Relaxed point defects in ZrNi2Si2 (I4/mmm)

Each is one defect in a periodic cell, named by the atoms that it adds and removes. Nearby atoms may have rearranged, and its site needn't be the most stable one. Unless it was free, the lattice is the bulk crystal's, which may come from another functional.

One interstitial B atom (BNi26Si26Zr13), relaxed in r2SCAN with the lattice free:
66
Lattice="0 0 9.7392 -9.37 -1.874 -4.8696 1.874 -9.37 4.8696" pbc="T T T"
Ni -7.5 -1.893 -2.467
Si -5.629 -1.893 -1.162
Zr -7.508 -7.518 -0.019
Zr -7.507 -3.77 0.028
Zr -3.768 -3.778 -0.012
Si -5.61 -9.361 1.135
Si -1.914 -1.918 1.136
Si -5.628 -5.651 1.164
Si -1.896 -5.628 1.164
Si -5.615 -1.894 1.167
B -0.014 -0.018 1.954
Ni -7.509 -9.378 2.402
Ni -3.772 -9.389 2.444
Ni -5.636 -7.517 2.44
Ni -1.911 -7.502 2.417
Ni -7.501 -5.661 2.413
Ni -3.762 -5.64 2.436
Ni -0.023 -5.619 2.413
Ni -5.613 -3.777 2.417
Ni -1.888 -3.762 2.44
Ni -7.462 -1.893 2.438
Ni -3.752 -1.891 2.444
Ni -0.015 -1.902 2.402
Si -7.508 -7.507 3.707
Si -3.765 -7.514 3.699
Si -0.036 -7.49 3.669
Si -7.488 -3.789 3.669
Si -3.759 -3.766 3.699
Si -0.016 -3.772 3.707
Si -0.014 -0.018 3.916
Zr -5.632 -9.384 4.898
Zr -1.883 -9.385 4.851
Zr -5.623 -5.646 4.857
Zr -1.901 -5.634 4.857
Zr -5.641 -1.894 4.851
Zr -1.892 -1.895 4.898
Si -7.508 -7.493 6.037
Si -3.75 -7.506 6.034
Si -0.041 -7.488 6.005
Si -7.483 -3.792 6.005
Si -3.774 -3.773 6.034
Si -0.016 -3.787 6.037
Si -0.014 -0.018 6.182
Ni -3.741 -9.379 7.282
Ni -0.024 -9.387 7.272
Ni -7.508 -9.339 7.308
Ni -5.624 -7.49 7.287
Ni -1.884 -7.514 7.309
Ni -7.511 -5.63 7.313
Ni -3.762 -5.64 7.305
Ni -0.013 -5.65 7.313
Ni -5.64 -3.766 7.309
Ni -1.9 -3.789 7.287
Ni -3.783 -1.9 7.282
Ni -0.016 -1.94 7.308
Si -5.613 -9.366 8.538
Si -1.912 -1.913 8.538
Si -1.895 -9.386 8.577
Si -5.636 -5.637 8.569
Si -1.888 -5.643 8.569
Zr -0.014 -0.018 9.487
Zr -3.756 -7.501 9.727
Zr -0.016 -3.761 9.72
Zr -0.017 -7.51 9.768
Si -1.909 -9.386 10.906
Ni -0.062 -9.386 12.177
